Relaxed surfaces of Ga2SnTe (I-42d)

Miller indices refer to the conventional cell with roughly a = 6.3 Å, c = 12.7 Å. A slab's termination, or an adsorbate's site, needn't be the most stable one. Unless it was free, the lattice is the bulk crystal's, which may come from another functional.

A (110) slab (12 Ga, 6 Sn and 6 Te atoms), relaxed in r2SCAN+rVV10:
24
Lattice="7.5874 0 0 -2.5857 7.1332 0 0 0 25.3275" pbc="T T F"
Sn 2.758 3.532 6.654
Te 4.96 7.104 7.213
Ga 0.502 2.555 7.701
Ga 2.58 5.925 7.782
Ga 3.568 2.682 9.084
Te 6.199 3.602 9.342
Sn 3.67 0.083 9.487
Ga -1.375 6.333 9.495
Te 2.409 3.658 11.445
Sn 7.502 0.035 11.609
Ga -0.128 2.657 11.618
Ga 2.408 6.414 11.607
Ga 3.701 2.848 13.72
Sn 6.209 3.601 13.718
Ga -1.421 6.224 13.71
Te 3.702 0.091 13.883
Ga -0.082 2.767 15.833
Sn 2.377 3.65 15.84
Te 7.491 0.035 15.985
Ga 2.275 6.249 16.244
Ga 3.873 2.359 17.545
Ga -0.791 6.122 17.626
Te 6.253 3.538 18.115
Sn 1.465 7.099 18.674

A (110) slab (24 Ga, 12 Sn and 12 Te atoms), relaxed in r2SCAN+rVV10:
48
Lattice="8.7121 0 0 0 12.4248 0 0 0 27.3481" pbc="T T F"
Te 4.017 12.333 7.115
Sn 8.068 0.564 7.383
Ga 1.945 1.2 7.889
Ga 6.822 6.537 8.666
Ga 4.784 4.854 9.044
Te 6.901 2.725 9.183
Sn 2.326 3.53 9.228
Te 2.013 9.28 9.156
Ga 4.243 10.767 9.231
Ga 8.605 10.995 9.242
Ga 8.682 4.789 9.305
Sn 6.473 9.265 9.292
Ga 2.417 1.677 11.279
Sn 4.441 12.351 11.359
Ga 6.553 1.479 11.543
Te 4.321 6.332 11.524
Sn 8.692 6.314 11.53
Ga 2.038 7.953 11.489
Te 0.119 0.026 11.595
Ga 6.573 7.887 11.563
Ga 8.559 4.634 13.538
Sn 6.466 3.086 13.611
Te 2.2 3.222 13.562
Ga 4.253 10.994 13.6
Ga 4.459 4.782 13.748
Sn 2.246 9.299 13.737
Te 6.512 9.434 13.786
Ga 0.153 10.846 13.81
Sn 0.02 0.102 15.818
Te 4.391 0.12 15.824
Ga 2.139 1.675 15.785
Te 8.593 6.239 15.753
Ga 2.159 7.691 15.805
Ga 6.674 1.741 15.859
Sn 4.271 6.138 15.989
Ga 6.295 7.89 16.069
Ga 0.03 11.001 18.043
Sn 2.24 3.053 18.056
Ga 4.469 4.554 18.117
Ga 0.107 4.783 18.106
Sn 6.386 9.742 18.12
Te 6.699 3.068 18.192
Te 1.811 8.937 18.165
Ga 3.928 11.067 18.304
Ga 1.89 0.324 18.682
Ga 6.767 7.413 19.459
Sn 0.644 6.777 19.965
Te 4.695 6.121 20.234

A (102) slab (20 Ga, 10 Sn and 10 Te atoms), relaxed in r2SCAN+rVV10:
40
Lattice="6.1604 0 0 0 17.4979 0 0 0 23.1867" pbc="T T F"
Sn 3.321 6.572 6.665
Sn 3.272 11.016 6.657
Te 3.097 2.145 7.208
Te 3.079 15.351 7.176
Ga 2.048 8.821 7.518
Ga 1.97 4.565 7.736
Ga 1.811 12.963 7.694
Ga 1.746 17.466 7.937
Ga 4.436 10.997 9.075
Ga 4.308 6.592 9.168
Te 6.061 8.756 9.276
Te 6.026 4.368 9.44
Sn 5.996 13.093 9.383
Ga 4.562 15.28 9.455
Sn 5.927 0.001 9.589
Ga 4.462 2.151 9.582
Sn 2.982 6.585 11.445
Ga 1.419 8.696 11.544
Te 2.949 10.969 11.501
Ga 1.419 0.089 11.642
Ga 1.55 4.393 11.593
Ga 1.265 13.142 11.593
Sn 2.982 2.201 11.741
Te 2.949 15.314 11.686
Ga 4.462 6.635 13.605
Sn 5.927 8.785 13.598
Te 6.026 4.417 13.747
Ga 4.562 11.004 13.732
Sn 5.996 13.19 13.804
Te 6.061 0.03 13.91
Ga 4.308 2.193 14.018
Ga 4.436 15.287 14.112
Ga 1.746 8.818 15.25
Ga 1.97 4.221 15.451
Ga 1.811 13.32 15.493
Ga 2.048 17.462 15.669
Te 3.097 6.64 15.979
Te 3.079 10.933 16.011
Sn 3.321 2.214 16.522
Sn 3.272 15.268 16.529

A (116) slab (24 Ga, 12 Sn and 12 Te atoms), relaxed in r2SCAN+rVV10 with the first 16 atoms held:
48
Lattice="8.7121 0 0 0 14.4696 0 0 0 24.1325" pbc="T T F"
Sn 0 5.334 10.88
Te 4.356 5.334 10.88
Sn 2.178 12.569 10.88
Te 6.534 12.569 10.88
Ga 6.455 0.805 11.314
Ga 4.435 8.039 11.314
Ga 2.257 0.662 11.382
Ga 8.633 7.897 11.382
Te 0 1.4 12.751
Sn 4.356 1.4 12.751
Te 2.178 8.635 12.751
Sn 6.534 8.635 12.751
Ga 0.079 4.105 13.184
Ga 2.099 11.34 13.184
Ga 4.277 3.963 13.252
Ga 6.613 11.198 13.252
Sn 1.48 5.799 6.748
Sn 0.698 13.034 6.748
Te 7.184 5.958 7.078
Te 3.706 13.193 7.078
Ga 0.04 0.831 7.921
Ga 2.138 8.066 7.921
Ga 4.326 0.981 8.176
Ga 6.564 8.216 8.176
Sn 6.62 2.026 8.929
Sn 4.271 9.26 8.929
Te 2.119 2.173 9.048
Te 0.059 9.408 9.048
Ga 2.064 5.035 9.33
Ga 0.114 12.27 9.33
Ga 6.653 4.635 9.477
Ga 4.237 11.87 9.477
Te 6.553 4.697 14.58
Sn 2.224 4.81 14.613
Te 4.337 11.931 14.58
Sn 8.666 12.044 14.613
Ga 4.478 0.315 15.155
Ga 6.412 7.55 15.155
Ga 8.545 0.105 15.284
Ga 2.345 7.339 15.284
Ga 1.145 3.097 16.227
Ga 1.033 10.332 16.227
Ga 7.372 2.674 16.341
Ga 3.518 9.909 16.341
Te 2.146 0.674 16.532
Te 0.032 7.908 16.532
Sn 6.413 0.349 17.002
Sn 4.477 7.584 17.002

A (211) slab (16 Ga, 8 Sn and 8 Te atoms), relaxed in r2SCAN+rVV10 with the first 13 atoms held:
32
Lattice="7.5874 0 0 0.0849 11.5526 0 0 0 24.6053" pbc="T T F"
Ga 0.109 7.343 10.214
Te 1.293 2.482 10.502
Ga 6.313 3.338 10.935
Te 0.085 9.91 11.175
Ga 5.105 10.825 11.462
Sn 6.379 5.785 11.847
Ga 3.903 6.581 12.086
Sn 5.087 1.661 12.519
Ga 2.61 2.397 12.904
Te 3.879 9.089 13.192
Ga 1.311 9.945 13.625
Te 2.586 4.964 13.864
Ga 7.606 5.879 14.152
Sn 7.575 10.881 6.891
Te 6.687 8.115 7.753
Ga 5.467 0.611 8.023
Te 5.317 3.266 8.345
Ga 4.244 8.418 8.607
Sn 3.681 10.844 9.226
Ga 1.153 11.508 9.26
Ga 3.047 4.14 9.363
Sn 2.642 6.692 9.752
Sn 1.326 0.862 14.629
Ga 6.428 1.664 14.786
Sn 7.493 8.331 15.194
Ga 4.917 8.917 15.801
Te 6.591 4.097 15.919
Ga 3.252 1.955 16.161
Ga 3.929 4.544 16.309
Te 5.134 0.086 16.635
Ga 1.85 7.742 16.816
Sn 4.144 6.964 17.733

A (001) slab (12 Ga, 6 Sn and 6 Te atoms), relaxed in r2SCAN+rVV10:
24
Lattice="6.1604 0 0 0 6.1604 0 0 0 32.9172" pbc="T T F"
Sn 0.416 2.667 8.354
Ga 4.788 4.465 8.501
Te 3.002 0.125 8.77
Ga 4.704 1.82 10.204
Ga 1.429 4.467 10.211
Te 6.145 0.051 11.78
Sn 3.066 3.136 11.796
Ga 1.68 1.54 13.339
Ga 4.486 4.695 13.346
Sn 3.083 0.04 14.944
Te 0.004 3.118 14.865
Ga 4.62 1.506 16.459
Ga 1.54 4.738 16.459
Sn 6.158 0.04 17.974
Te 3.076 3.118 18.052
Ga 1.4 1.54 19.578
Ga 4.754 4.695 19.572
Te 3.095 0.051 21.137
Sn 0.014 3.136 21.121
Ga 4.537 1.82 22.713
Ga 1.651 4.467 22.706
Te 0.078 0.125 24.148
Ga 4.453 4.465 24.416
Sn 2.665 2.667 24.563

A (211) slab (32 Ga, 16 Sn and 16 Te atoms), relaxed in r2SCAN+rVV10 with the first 22 atoms held:
64
Lattice="11.5529 0 0 -0.1115 15.1744 0 0 0 25.0387" pbc="T T F"
Ga 3.329 1.299 10.935
Ga 3.273 8.886 10.935
Te 9.855 7.575 11.175
Te 9.799 15.162 11.175
Ga 10.807 2.562 11.462
Ga 10.751 10.149 11.462
Sn 5.776 1.25 11.847
Sn 5.721 8.838 11.847
Ga 6.554 3.733 12.086
Ga 6.498 11.32 12.086
Sn 1.642 2.513 12.519
Sn 1.587 10.1 12.519
Ga 2.361 4.995 12.904
Ga 2.305 12.582 12.904
Te 9.061 3.776 13.192
Te 9.006 11.363 13.192
Ga 9.898 6.349 13.625
Ga 9.843 13.936 13.625
Te 4.927 5.038 13.864
Te 4.872 12.625 13.864
Ga 5.879 0.025 14.152
Ga 5.824 7.612 14.152
Sn 10.928 0.189 6.933
Te 7.58 8.541 7.642
Te 8.156 1.094 7.735
Ga 0.655 2.226 8.071
Te 3.304 2.331 8.355
Te 3.189 9.836 8.371
Ga 8.441 3.55 8.594
Ga 0.556 9.251 8.562
Ga 8.092 10.852 8.566
Sn 10.882 4.185 9.128
Sn 10.589 11.344 9.078
Ga 0.036 6.784 9.223
Ga 11.303 13.937 9.181
Ga 4.176 4.607 9.346
Ga 4.017 12.166 9.374
Sn 6.698 5.074 9.804
Sn 6.592 12.64 9.759
Ga 7.396 0.038 10.121
Ga 7.252 7.655 10.069
Te 2.273 13.918 10.384
Te 2.471 6.311 10.477
Sn 0.697 13.857 14.524
Sn 0.859 6.342 14.617
Ga 1.554 1.152 14.775
Ga 1.733 8.843 14.831
Sn 8.302 0.1 15.208
Sn 8.28 7.724 15.18
Ga 8.861 2.676 15.783
Ga 9.053 10.257 15.778
Te 3.987 0.798 15.964
Te 4.145 8.832 15.973
Ga 1.85 4.322 16.105
Ga 4.437 3.647 16.347
Ga 4.979 11.446 16.366
Te 0.022 2.437 16.644
Ga 1.428 12.359 16.552
Te 0.105 10.061 16.664
Ga 7.683 5.748 16.762
Ga 7.832 13.277 16.854
Sn 6.902 3.446 17.691
Sn 7.319 10.934 17.745
Sn 3.533 13.314 17.84

A (110) slab (20 Ga, 10 Sn and 10 Te atoms), relaxed in r2SCAN+rVV10 with the first 16 atoms held:
40
Lattice="7.5874 0 0 -2.5857 7.1332 0 0 0 34.0395" pbc="T T F"
Ga -1.359 6.177 13.674
Te 3.794 0 13.753
Ga 3.818 2.739 13.831
Sn -1.293 3.567 13.753
Te 0 0 15.931
Ga 0.024 2.739 15.852
Sn 2.501 3.567 15.931
Ga 2.434 6.177 16.009
Ga 3.727 2.611 18.03
Sn 3.794 0 18.109
Te -1.293 3.567 18.109
Ga -1.269 6.306 18.187
Ga 2.525 6.306 20.208
Sn 0 0 20.287
Te 2.501 3.567 20.287
Ga -0.066 2.611 20.366
Sn 2.882 3.451 6.692
Te -2.528 7.061 7.17
Ga 0.6 2.506 7.714
Ga 2.692 5.879 7.732
Ga 3.668 2.624 9.143
Sn 3.77 0.013 9.431
Te -1.287 3.555 9.367
Ga -1.279 6.29 9.459
Te 2.528 3.567 11.525
Ga 2.53 6.314 11.517
Sn -2.576 7.124 11.57
Ga -0.036 2.607 11.654
Ga -1.329 6.173 22.385
Te 3.821 0.001 22.515
Ga 3.823 2.747 22.523
Sn -1.283 3.557 22.47
Ga 0.014 2.724 24.58
Sn 2.478 3.579 24.609
Te -2.58 7.122 24.672
Ga 2.375 6.191 24.897
Ga 3.984 2.313 26.307
Ga -0.693 6.073 26.326
Te -1.235 3.495 26.869
Sn 1.589 7.017 27.347
